Relaxed structures from a DFT study of S on C's site in C (Fd-3m)

They can include metastable forms and reference structures, such as a clean host or a free molecule. Learned potentials proposed many of the starting structures, and made any amorphous part.

A periodic cell (C255S, charge +2), relaxed in HSE06:
256
Lattice="-7.0907 7.0907 7.0907 7.0907 -7.0907 7.0907 7.0907 7.0907 -7.0907" pbc="T T T"
C 6.203 6.203 -6.2
C 7.088 5.318 -5.316
C 5.318 7.09 -5.315
C 6.202 4.432 -4.431
C 4.432 6.204 -4.43
C 3.548 3.546 -3.545
C 7.087 3.546 -3.545
C 5.318 5.318 -3.545
C 3.547 7.092 -3.545
C 2.665 2.661 -2.657
C 6.202 2.658 -2.659
C 9.734 2.66 -2.657
C 4.433 4.432 -2.659
C 7.972 4.433 -2.66
C 2.663 6.209 -2.659
C 6.204 6.204 -2.66
C 4.432 7.978 -2.66
C 3.548 1.772 -1.772
C 7.087 1.773 -1.772
C 1.782 3.549 -1.769
C 5.318 3.544 -1.774
C 8.856 3.549 -1.769
C 3.547 5.318 -1.774
C 7.089 5.317 -1.774
C 1.773 7.092 -1.774
C 5.317 7.09 -1.776
C 3.544 8.863 -1.776
C 10.604 1.779 -1.741
C 2.663 0.887 -0.884
C 6.202 0.886 -0.886
C 9.731 0.88 -0.868
C 0.904 2.665 -0.868
C 4.433 2.659 -0.886
C 7.972 2.658 -0.884
C 2.663 4.434 -0.884
C 6.204 4.427 -0.89
C 0.888 6.209 -0.884
C 4.432 6.202 -0.89
C 2.657 7.978 -0.89
C 0.003 -0.004 0.007
C 3.546 0.002 0
C 7.088 0.001 0.001
C 10.632 -0.004 0.01
C 1.781 1.772 0.009
C 5.318 1.773 0
C 8.854 1.773 0.009
C 0.003 3.549 0.01
C 3.547 3.544 0.001
C 7.089 3.543 0
C 1.773 5.318 0.001
C 5.317 5.309 -0.008
C -0.002 7.092 0.001
C 3.541 7.087 -0.007
C 1.764 8.863 -0.008
C 2.656 -0.882 0.884
C 6.203 -0.882 0.885
C 9.747 -0.889 0.891
C 0.888 0.887 0.891
C 4.432 0.888 0.886
C 7.972 0.886 0.891
C 11.52 0.884 0.893
C -0.885 2.661 0.893
C 2.663 2.659 0.891
C 6.204 2.657 0.886
C 9.748 2.658 0.891
C 0.888 4.434 0.891
C 4.432 4.427 0.885
C 7.979 4.427 0.884
C -0.887 6.209 0.891
C 2.658 6.203 0.886
C 6.21 6.186 0.868
C 0.882 7.978 0.885
C 4.43 7.975 0.871
C 2.64 9.756 0.868
C 0.881 11.525 0.884
C 5.312 7.059 1.741
C 3.513 8.857 1.741
C 3.541 -1.763 1.769
C 7.094 -1.766 1.769
C 10.637 -1.773 1.775
C 1.772 0.002 1.774
C 5.318 0.003 1.772
C 8.862 0.001 1.775
C 0 1.772 1.776
C 3.547 1.773 1.775
C 7.089 1.773 1.775
C 10.635 1.773 1.776
C -1.773 3.546 1.776
C 1.773 3.544 1.775
C 5.317 3.542 1.772
C 8.863 3.543 1.774
C -0.002 5.318 1.775
C 3.541 5.311 1.769
C 7.094 5.308 1.769
C -1.773 7.092 1.775
C 1.765 7.087 1.769
C -0.004 8.863 1.772
C -1.773 10.634 1.775
C 1.762 10.639 1.769
C 9.753 -2.657 2.66
C 2.64 -2.641 2.653
C 6.205 -2.644 2.658
C 0.882 -0.882 2.659
C 4.429 -0.88 2.657
C 7.978 -0.882 2.66
C -0.887 0.887 2.661
C 2.658 0.888 2.66
C 6.203 0.888 2.66
C 9.749 0.886 2.661
C -2.659 2.658 2.661
C 0.886 2.659 2.661
C 4.432 2.657 2.66
C 7.977 2.657 2.66
C -0.887 4.432 2.661
C 2.657 4.427 2.66
C 6.206 4.425 2.657
C -2.658 6.204 2.66
C 0.882 6.203 2.66
C 4.43 6.189 2.658
C -0.888 7.977 2.66
C 2.643 7.975 2.658
C -2.658 9.749 2.66
C 0.879 9.751 2.657
C 7.122 -3.514 3.54
C 1.764 -1.764 3.546
C 5.318 -1.762 3.546
C 8.872 -1.764 3.545
C -0.002 0.002 3.546
C 3.544 0.003 3.546
C 7.091 0.003 3.545
C -1.773 1.773 3.546
C 1.772 1.773 3.546
C 5.318 1.773 3.546
C 8.863 1.773 3.546
C -3.544 3.544 3.546
C -0.002 3.544 3.546
C 3.544 3.542 3.545
C 7.091 3.542 3.546
C -1.773 5.318 3.546
C 1.763 5.309 3.545
C 5.318 5.307 3.546
C -3.543 7.09 3.546
C -0.004 7.09 3.545
C 3.513 7.059 3.54
C -1.773 8.863 3.546
C 1.762 8.863 3.546
C 3.513 -3.514 3.552
C 4.43 -2.644 4.433
C 7.995 -2.641 4.438
C 2.657 -0.882 4.431
C 6.206 -0.88 4.434
C 0.886 0.886 4.43
C 4.432 0.888 4.431
C 7.977 0.888 4.432
C -0.887 2.658 4.43
C 2.658 2.657 4.432
C 6.203 2.657 4.431
C 9.749 2.659 4.43
C -2.659 4.432 4.43
C 0.882 4.427 4.432
C 4.429 4.425 4.434
C 7.978 4.427 4.431
C -4.428 6.202 4.431
C -0.888 6.204 4.432
C 2.64 6.186 4.438
C 6.205 6.189 4.433
C -2.658 7.978 4.431
C 0.879 7.975 4.434
C 6.293 -4.342 4.521
C 4.342 7.887 4.521
C 3.541 -1.766 5.322
C 7.094 -1.763 5.322
C 1.773 0.001 5.316
C 5.317 0.003 5.319
C 0 1.773 5.315
C 3.547 1.773 5.317
C 7.089 1.773 5.317
C -1.773 3.546 5.315
C 1.772 3.543 5.317
C 5.318 3.542 5.319
C 8.862 3.544 5.316
C -3.544 5.318 5.316
C -0.002 5.317 5.317
C 3.541 5.308 5.322
C 7.094 5.311 5.322
C -5.311 7.087 5.322
C -1.773 7.092 5.317
C 1.762 7.087 5.322
C 7.122 -5.324 5.35
C 5.312 -3.514 5.35
C 5.323 7.059 5.35
C 6.205 -6.206 6.22
C 4.43 -4.43 6.22
C 2.658 -2.658 6.206
C 6.21 -2.641 6.223
C 0.888 -0.889 6.2
C 4.432 -0.882 6.206
C -0.885 0.884 6.198
C 2.663 0.886 6.2
C 6.204 0.888 6.205
C -2.661 2.661 6.198
C 0.888 2.658 6.2
C 4.432 2.657 6.205
C 7.972 2.659 6.2
C -4.435 4.434 6.2
C -0.888 4.433 6.2
C 2.656 4.427 6.207
C 6.203 4.427 6.206
C -6.204 6.203 6.206
C -2.66 6.209 6.2
C 0.881 6.202 6.207
C 4.425 6.186 6.223
C 5.318 -5.318 7.101
C 3.541 -3.542 7.098
C 1.773 -1.773 7.091
C 5.317 -1.764 7.1
C 0.003 -0.004 7.081
C 3.547 0.001 7.09
C -1.773 1.773 7.08
C 1.781 1.773 7.082
C 5.318 1.773 7.091
C -3.549 3.549 7.081
C 0.003 3.549 7.084
C 3.546 3.543 7.091
C 7.088 3.544 7.09
C -5.319 5.318 7.091
C -1.772 5.327 7.082
C 1.772 5.317 7.091
C 5.318 5.309 7.1
C 4.432 -2.657 7.981
C 2.663 -0.889 7.975
C 0.904 0.88 7.959
C 4.433 0.886 7.977
C -0.885 2.66 7.962
C 2.663 2.658 7.976
C 6.202 2.659 7.977
C 0.887 4.433 7.976
C 4.431 4.427 7.982
C -2.665 4.45 7.959
C 0.031 1.778 8.832
C -1.767 3.577 8.832
C 3.547 -1.773 8.865
C 1.782 -0.004 8.86
C 3.548 1.773 8.863
C 1.779 3.549 8.86
C 2.663 -2.663 9.75
C 0.904 -0.905 9.744
C -0.797 0.797 9.66
C 2.665 0.884 9.748
C -2.749 2.748 9.66
C 0.901 2.66 9.748
C 1.781 -1.782 10.637
C 0.031 -0.032 10.642
S -1.773 1.773 10.636
C 1.783 1.773 10.636
C 0.901 0.885 11.524

A periodic cell (C255S, charge +1, net moment 1 μB), relaxed in HSE06:
256
Lattice="-7.0907 7.0907 7.0907 7.0907 -7.0907 7.0907 7.0907 7.0907 -7.0907" pbc="T T T"
C 6.202 6.203 -6.202
C 7.089 5.319 -5.317
C 5.317 7.09 -5.315
C 6.203 4.431 -4.431
C 4.432 6.204 -4.43
C 3.548 3.546 -3.545
C 7.088 3.545 -3.546
C 5.318 5.318 -3.545
C 3.548 7.094 -3.544
C 2.664 2.661 -2.657
C 9.736 2.659 -2.657
C 4.433 4.432 -2.659
C 7.974 4.432 -2.661
C 2.665 6.211 -2.658
C 6.204 6.204 -2.661
C 4.433 7.978 -2.66
C 2.659 9.75 -2.659
C 3.547 1.773 -1.772
C 7.087 1.772 -1.772
C 5.318 3.542 -1.775
C 8.857 3.547 -1.771
C 1.785 3.552 -1.767
C 3.548 5.32 -1.773
C 7.09 5.316 -1.776
C 1.774 7.094 -1.773
C 5.319 7.09 -1.776
C 3.545 8.864 -1.774
C 10.591 1.772 -1.739
C 2.661 0.888 -0.885
C 6.202 0.886 -0.885
C 9.725 0.881 -0.861
C 0.911 2.667 -0.861
C 4.433 2.658 -0.886
C 7.972 2.657 -0.884
C 2.665 4.436 -0.883
C 6.204 4.425 -0.893
C 0.889 6.211 -0.882
C 4.434 6.203 -0.89
C 2.658 7.979 -0.889
C -0.002 0.001 0.002
C 3.545 0.001 0
C 7.087 0 0.002
C 10.629 -0.006 0.013
C 1.783 1.774 0.012
C 5.317 1.772 0
C 8.851 1.771 0.013
C 3.548 3.544 0.002
C 7.089 3.542 -0.002
C 0.005 3.552 0.013
C 1.774 5.32 0.002
C 5.319 5.306 -0.012
C -0.001 7.094 0.002
C 3.543 7.089 -0.005
C 1.766 8.864 -0.006
C 2.656 -0.883 0.885
C 6.202 -0.884 0.886
C 9.745 -0.889 0.894
C 0.887 0.888 0.889
C 4.431 0.887 0.887
C 7.97 0.886 0.894
C 11.519 0.885 0.893
C -0.885 2.661 0.893
C 2.665 2.659 0.893
C 6.203 2.657 0.887
C 9.747 2.657 0.891
C 0.889 4.436 0.894
C 4.433 4.427 0.885
C 7.98 4.425 0.883
C -0.886 6.211 0.894
C 2.658 6.205 0.887
C 6.209 6.18 0.862
C 0.883 7.979 0.886
C 4.431 7.975 0.873
C -0.888 9.75 0.887
C 2.646 9.751 0.874
C 0.883 11.524 0.885
C 5.318 7.057 1.729
C 3.543 -1.767 1.771
C 7.092 -1.767 1.771
C 10.637 -1.774 1.776
C 1.771 0.001 1.773
C 5.317 0.002 1.773
C 8.861 0.001 1.777
C 0 1.773 1.775
C 3.548 1.773 1.776
C 7.087 1.772 1.776
C 10.635 1.772 1.776
C -1.773 3.546 1.776
C 1.774 3.544 1.776
C 5.318 3.542 1.772
C 8.864 3.542 1.774
C -0.002 5.32 1.777
C 3.542 5.313 1.771
C 7.096 5.306 1.767
C -1.773 7.094 1.776
C 1.767 7.089 1.771
C -0.003 8.864 1.773
C 3.527 8.862 1.755
C -1.773 10.633 1.776
C 1.766 10.638 1.771
C 9.753 -2.657 2.661
C 2.646 -2.647 2.658
C 6.205 -2.646 2.66
C 0.883 -0.884 2.659
C 4.43 -0.882 2.658
C 7.978 -0.882 2.662
C -0.887 0.886 2.66
C 2.659 0.887 2.659
C 6.203 0.887 2.661
C 9.749 0.887 2.661
C -2.658 2.658 2.661
C 0.886 2.658 2.661
C 4.432 2.657 2.661
C 7.976 2.658 2.66
C -0.888 4.432 2.661
C 2.657 4.428 2.661
C 6.205 4.426 2.657
C -2.658 6.204 2.66
C 0.882 6.203 2.662
C 4.429 6.192 2.657
C -0.888 7.978 2.661
C 2.645 7.975 2.66
C -2.658 9.748 2.661
C 0.881 9.751 2.658
C 3.527 -3.528 3.547
C 7.123 -3.502 3.546
C 1.766 -1.767 3.545
C 5.318 -1.764 3.546
C 8.875 -1.761 3.547
C -0.001 0.001 3.545
C 3.545 0.002 3.545
C 7.091 0.003 3.547
C -1.773 1.772 3.546
C 1.772 1.772 3.545
C 5.318 1.773 3.546
C 8.863 1.773 3.546
C -3.543 3.543 3.546
C -0.003 3.542 3.546
C 3.544 3.542 3.546
C 7.091 3.543 3.546
C -1.774 5.318 3.546
C 1.76 5.306 3.547
C 5.316 5.309 3.544
C -3.544 7.09 3.546
C -0.004 7.09 3.547
C 3.501 7.058 3.546
C -1.773 8.863 3.546
C 1.763 8.863 3.546
C 4.431 -2.646 4.434
C 8.001 -2.635 4.437
C 2.658 -0.884 4.43
C 6.206 -0.88 4.434
C 0.886 0.886 4.43
C 4.433 0.887 4.431
C 7.977 0.888 4.432
C -0.888 2.657 4.431
C 2.658 2.657 4.431
C 6.204 2.658 4.432
C -2.66 4.431 4.431
C 0.879 4.425 4.433
C 4.429 4.426 4.434
C 7.977 4.429 4.43
C -4.43 6.203 4.43
C -0.889 6.204 4.432
C 2.634 6.18 4.437
C 6.198 6.197 4.426
C -2.659 7.977 4.432
C 0.879 7.975 4.434
C -0.888 9.748 4.431
C 6.301 -4.301 4.53
C 4.3 7.88 4.53
C 3.543 -1.767 5.32
C 7.096 -1.76 5.324
C 1.774 0 5.315
C 5.319 0.003 5.319
C 0 1.772 5.315
C 3.548 1.772 5.315
C 7.089 1.773 5.318
C -1.774 3.545 5.316
C 1.77 3.542 5.317
C 5.317 3.543 5.319
C 8.862 3.545 5.317
C -3.546 5.319 5.317
C -0.004 5.316 5.318
C 3.539 5.306 5.324
C 7.089 5.317 5.317
C -5.317 7.092 5.317
C -1.774 7.091 5.318
C 1.759 7.085 5.324
C 7.122 -5.301 5.35
C 5.318 -3.501 5.352
C 5.3 7.059 5.35
C 6.198 -6.199 6.212
C 4.429 -4.43 6.217
C 2.658 -2.659 6.204
C 6.209 -2.635 6.23
C 0.889 -0.89 6.198
C 4.434 -0.882 6.206
C -0.884 0.884 6.198
C 2.665 0.886 6.198
C 6.204 0.888 6.205
C -2.661 2.66 6.2
C 0.887 2.657 6.201
C 4.432 2.658 6.205
C 7.974 2.659 6.202
C -4.434 4.434 6.202
C -0.889 4.432 6.202
C 2.655 4.425 6.208
C 6.202 4.429 6.206
C -2.66 6.207 6.202
C 0.879 6.201 6.208
C 4.423 6.179 6.23
C 5.315 -5.316 7.1
C 3.542 -3.543 7.096
C 1.774 -1.775 7.089
C 5.319 -1.761 7.103
C 0.006 -0.006 7.078
C 3.548 0.001 7.089
C -1.773 1.772 7.082
C 1.784 1.771 7.079
C 5.318 1.773 7.091
C -3.548 3.547 7.085
C 0.001 3.547 7.085
C 3.546 3.542 7.092
C 7.089 3.545 7.09
C -5.32 5.32 7.089
C -1.774 5.324 7.085
C 1.77 5.316 7.093
C 5.316 5.307 7.102
C 4.433 -2.657 7.982
C 2.665 -0.889 7.973
C 0.911 0.881 7.953
C 4.433 0.887 7.977
C -0.885 2.659 7.964
C 2.663 2.657 7.975
C -2.661 4.444 7.965
C 0.885 4.432 7.977
C 4.431 4.425 7.984
C 0.033 1.772 8.82
C -1.772 3.563 8.846
C 3.548 -1.774 8.865
C 1.785 -0.006 8.857
C 3.548 1.772 8.863
C 1.777 3.548 8.861
C -0.789 0.789 9.618
C 0.911 -0.911 9.742
C 2.664 0.885 9.748
C -2.728 2.728 9.681
C 0.898 2.661 9.748
C 2.665 -2.665 9.75
C 1.783 -1.784 10.635
C 0.031 -0.032 10.619
C 1.781 1.775 10.634
S -1.686 1.685 10.724
C 0.893 0.892 11.517
C 0.883 -0.884 13.293

A periodic cell (C255S), relaxed in HSE06:
256
Lattice="-7.0907 7.0907 7.0907 7.0907 -7.0907 7.0907 7.0907 7.0907 -7.0907" pbc="T T T"
C 7.087 5.324 -5.324
C 6.203 4.436 -4.434
C 4.438 6.212 -4.436
C 7.086 3.548 -3.546
C 3.557 3.554 -3.545
C 5.322 5.324 -3.547
C 3.561 7.107 -3.546
C 2.675 2.67 -2.658
C 6.202 2.66 -2.659
C 4.44 4.44 -2.658
C 7.972 4.434 -2.659
C 2.688 6.233 -2.659
C 6.205 6.209 -2.658
C 4.439 7.985 -2.658
C 2.663 9.751 -2.658
C 3.552 1.775 -1.773
C 5.32 3.548 -1.772
C 8.856 3.542 -1.774
C 1.805 3.573 -1.772
C 3.56 5.332 -1.769
C 7.089 5.32 -1.77
C 1.786 7.106 -1.769
C 5.321 7.096 -1.767
C 3.55 8.867 -1.767
C 1.774 10.635 -1.77
C 2.664 0.889 -0.887
C 6.2 0.885 -0.886
C 0.92 2.679 -0.879
C 4.435 2.66 -0.886
C 7.971 2.657 -0.887
C 2.676 4.444 -0.883
C 6.205 4.433 -0.884
C 0.898 6.222 -0.883
C 4.439 6.211 -0.879
C 2.665 7.985 -0.879
C 0.887 9.751 -0.884
C 3.546 0.001 0.001
C 7.084 0 0
C 1.784 1.779 0.001
C 5.318 1.773 0
C 8.851 1.766 0.001
C 3.551 3.545 0
C 7.089 3.544 0.001
C 0.01 3.556 -0.003
C 1.777 5.323 0
C 5.319 5.317 0.005
C 0 7.097 0
C 3.547 7.093 0.011
C 1.771 8.865 0.005
C -0.002 10.635 0.001
C 2.656 -0.883 0.885
C 6.204 -0.879 0.886
C 0.881 0.891 0.873
C 4.431 0.888 0.887
C 7.972 0.888 0.888
C 11.521 0.885 0.87
C 2.663 2.658 0.888
C 6.204 2.657 0.887
C 9.754 2.654 0.873
C 0.888 4.434 0.886
C 4.431 4.424 0.886
C 7.979 4.428 0.885
C -0.888 6.209 0.888
C 2.655 6.201 0.889
C 6.204 6.197 0.895
C 0.878 7.977 0.886
C 4.433 7.979 0.907
C 2.651 9.75 0.895
C 0.882 11.525 0.885
C 3.541 -1.765 1.778
C 7.1 -1.753 1.768
C 10.644 -1.769 1.77
C 1.766 0.003 1.767
C 5.318 0.005 1.773
C 8.867 0.008 1.77
C 12.409 0.004 1.762
C -0.005 1.772 1.762
C 3.545 1.772 1.774
C 7.09 1.773 1.774
C 10.64 1.773 1.762
C 1.768 3.537 1.77
C 5.317 3.54 1.773
C 8.869 3.542 1.767
C -0.009 5.314 1.77
C 3.535 5.298 1.768
C 7.094 5.311 1.778
C -1.774 7.091 1.774
C 1.752 7.081 1.768
C 5.31 7.076 1.79
C -0.006 8.863 1.773
C 3.531 8.856 1.79
C -1.772 10.635 1.774
C 1.765 10.64 1.778
C 2.64 -2.641 2.666
C 6.232 -2.623 2.661
C 9.768 -2.644 2.659
C 0.879 -0.879 2.656
C 4.432 -0.877 2.66
C 7.992 -0.868 2.659
C -0.889 0.888 2.652
C 2.654 0.887 2.657
C 6.205 0.891 2.66
C 9.757 0.893 2.654
C 0.878 2.652 2.654
C 4.43 2.654 2.66
C 7.981 2.658 2.657
C -0.894 4.424 2.654
C 2.644 4.413 2.659
C 6.203 4.423 2.66
C 0.867 6.189 2.659
C 4.403 6.168 2.661
C 2.622 7.949 2.661
C -0.892 7.975 2.66
C 0.877 9.749 2.66
C -2.655 9.751 2.66
C 7.206 -3.43 3.535
C 1.761 -1.762 3.546
C 5.328 -1.753 3.544
C 8.909 -1.726 3.546
C -0.004 0.004 3.543
C 3.542 0.004 3.545
C 7.099 0.012 3.546
C -1.773 1.773 3.543
C 1.766 1.768 3.544
C 5.318 1.773 3.547
C 8.869 1.777 3.544
C -3.542 3.541 3.543
C -0.017 3.529 3.544
C 3.536 3.533 3.546
C 7.093 3.541 3.545
C -1.777 5.311 3.544
C 1.726 5.272 3.546
C 5.307 5.298 3.544
C 3.429 6.975 3.535
C -3.542 7.088 3.545
C -0.013 7.082 3.546
C -1.773 8.863 3.547
C 1.753 8.852 3.544
C 3.519 -3.52 3.558
C 6.424 -4.212 4.444
C 4.444 -2.639 4.43
C 8.053 -2.583 4.427
C 2.656 -0.882 4.432
C 6.215 -0.87 4.433
C 0.881 0.885 4.433
C 4.43 0.888 4.432
C 7.985 0.895 4.433
C -0.895 2.651 4.433
C 2.65 2.65 4.433
C 6.205 2.657 4.432
C -2.661 4.427 4.433
C 0.857 4.403 4.432
C 4.42 4.415 4.433
C 7.979 4.427 4.432
C 2.582 6.128 4.427
C -4.428 6.202 4.432
C -0.896 6.196 4.433
C 6.191 6.184 4.43
C 4.211 7.757 4.444
C -2.658 7.976 4.432
C 0.869 7.966 4.433
C 2.638 9.736 4.43
C 7.143 -5.267 5.313
C 5.369 -3.493 5.313
C 3.548 -1.766 5.317
C 7.118 -1.74 5.318
C 1.77 0.001 5.321
C 5.32 0.007 5.318
C -0.005 1.769 5.324
C 3.542 1.77 5.319
C 7.093 1.775 5.319
C -1.777 3.54 5.324
C 1.758 3.53 5.321
C 5.315 3.538 5.318
C -3.545 5.316 5.321
C -0.016 5.304 5.321
C 3.517 5.285 5.318
C 7.087 5.311 5.317
C 5.266 7.038 5.313
C -5.312 7.094 5.317
C -1.776 7.088 5.319
C 1.74 7.063 5.318
C 3.492 8.812 5.313
C -0.007 8.861 5.318
C 4.452 -4.452 6.155
C 2.662 -2.662 6.196
C 6.224 -2.624 6.212
C 0.886 -0.887 6.208
C 4.434 -0.881 6.204
C -0.887 0.886 6.214
C 2.657 0.885 6.207
C 6.205 0.89 6.204
C -2.66 2.659 6.214
C 0.879 2.651 6.212
C 4.43 2.655 6.204
C -4.432 4.432 6.208
C -0.895 4.425 6.212
C 2.646 4.414 6.207
C 6.201 4.426 6.204
C -2.661 6.203 6.207
C 0.868 6.192 6.207
C 4.411 6.17 6.212
C 2.624 7.957 6.212
C 5.318 -5.318 7.062
C 3.553 -3.554 7.065
C 1.775 -1.775 7.089
C 5.324 -1.761 7.092
C -0.001 0 7.101
C 3.546 0.001 7.091
C -1.773 1.773 7.107
C 1.773 1.771 7.096
C 5.318 1.773 7.091
C -3.546 3.545 7.101
C -0.003 3.543 7.102
C 3.545 3.539 7.091
C -5.321 5.321 7.089
C -1.775 5.319 7.096
C 1.767 5.313 7.091
C 5.311 5.306 7.092
C 3.534 7.08 7.088
C 6.205 -4.431 7.96
C 4.436 -2.664 7.964
C 2.662 -0.889 7.976
C 0.893 0.886 7.986
C 4.433 0.886 7.977
C -0.889 2.657 7.998
C 2.666 2.659 7.977
C 6.202 2.659 7.977
C -2.66 4.439 7.986
C 0.889 4.435 7.98
C 4.433 4.427 7.979
C 2.656 6.202 7.977
C 6.199 6.209 7.964
C 5.317 -3.549 8.852
C 3.548 -1.779 8.857
C 1.78 -0.004 8.869
C 0.014 1.78 8.881
C 3.55 1.773 8.864
C -1.765 3.56 8.881
C 1.792 3.555 8.859
C 4.433 -4.434 9.743
C 2.666 -2.666 9.747
C 4.432 -0.891 9.747
C -0.825 0.825 9.748
C -2.721 2.72 9.748
C 0.904 -0.905 9.757
C 2.668 0.887 9.75
C 0.922 2.687 9.752
C 1.783 -1.784 10.637
C 0.025 -0.026 10.648
C 1.792 1.783 10.635
S -1.773 1.773 10.85
C 0.906 0.9 11.52
C -0.907 0.907 13.246
C 0.883 -0.883 13.287
C -0.009 0.009 14.156
